Relaxed point defects in Co3S4 (Fd-3m)

Each is one defect in a periodic cell, named by the atoms that it adds and removes. Nearby atoms may have rearranged, and its site needn't be the most stable one. Unless it was free, the lattice is the bulk crystal's, which may come from another functional.

One interstitial B atom (BCo30S40, net moment 1 μB), relaxed in r2SCAN with the lattice free:
71
Lattice="-0.0233 9.4646 -0.0052 -9.4524 -4.7064 -4.7302 -4.714 -4.7259 9.4554" pbc="T T T"
Co -9.46 0.003 -4.725
S -9.343 2.268 -4.633
Co -8.261 -3.551 -3.568
S -9.325 0.128 -2.488
S -7.209 2.276 -2.49
Co -7.096 0.03 -2.383
Co -9.461 2.376 -2.381
S -9.553 -4.842 -2.268
S -7.011 -2.216 -2.274
S -4.854 -0.056 -2.275
Co -3.182 5.547 -1.447
Co -10.627 -1.172 -1.201
Co -5.918 3.547 -1.181
S -4.817 -2.259 -0.15
S -11.69 -4.84 -0.133
S -6.966 -0.107 -0.131
S -9.566 2.487 -0.133
Co -9.436 -4.724 -0.018
Co -7.087 -2.368 -0.026
Co -4.707 0.014 -0.026
Co -11.811 2.376 -0.02
Co -2.346 2.367 0.006
S -9.328 -2.474 0.09
S -2.456 0.116 0.089
S -4.608 2.254 0.1
S -7.216 4.843 0.09
S -2.22 4.582 0.178
Co -8.261 1.192 1.157
Co -3.596 5.954 1.176
S -11.902 -7.205 2.241
S -9.323 -4.613 2.232
S -7.185 -2.489 2.229
S -4.597 0.102 2.229
S -2.462 2.219 2.245
Co -9.438 -2.36 2.341
Co -11.803 0.01 2.341
Co -2.351 -0.026 2.344
Co -7.08 4.728 2.337
Co -4.715 2.363 2.351
S -11.695 -2.243 2.45
S -9.536 -0.106 2.46
S -6.966 2.468 2.462
S -4.823 4.619 2.464
S -2.266 7.182 2.467
Co -10.616 -5.9 3.522
Co -5.876 -1.206 3.521
S -6.947 -4.85 4.582
S -9.558 -2.243 4.589
S -11.691 -0.1 4.578
S -4.83 2.479 4.598
Co -11.808 -2.351 4.707
Co -9.444 0.001 4.726
Co -7.077 2.368 4.726
Co -4.721 4.72 4.711
S -11.916 -4.601 4.811
S -4.586 -2.497 4.828
S -9.343 2.268 4.794
S -2.468 4.83 4.82
S -7.156 0.079 4.903
Co -8.252 -3.535 5.859
Co -3.534 1.176 5.871
B -6.77 -0.306 6.77
S -9.595 0.17 6.928
S -7.242 2.521 6.929
Co -9.503 -7.008 7.042
S -4.602 4.839 6.976
Co -4.69 -2.388 7.082
S -6.956 -2.216 7.173
S -4.863 -0.119 7.173
Co -5.892 3.557 8.276
S -4.808 -2.268 9.336
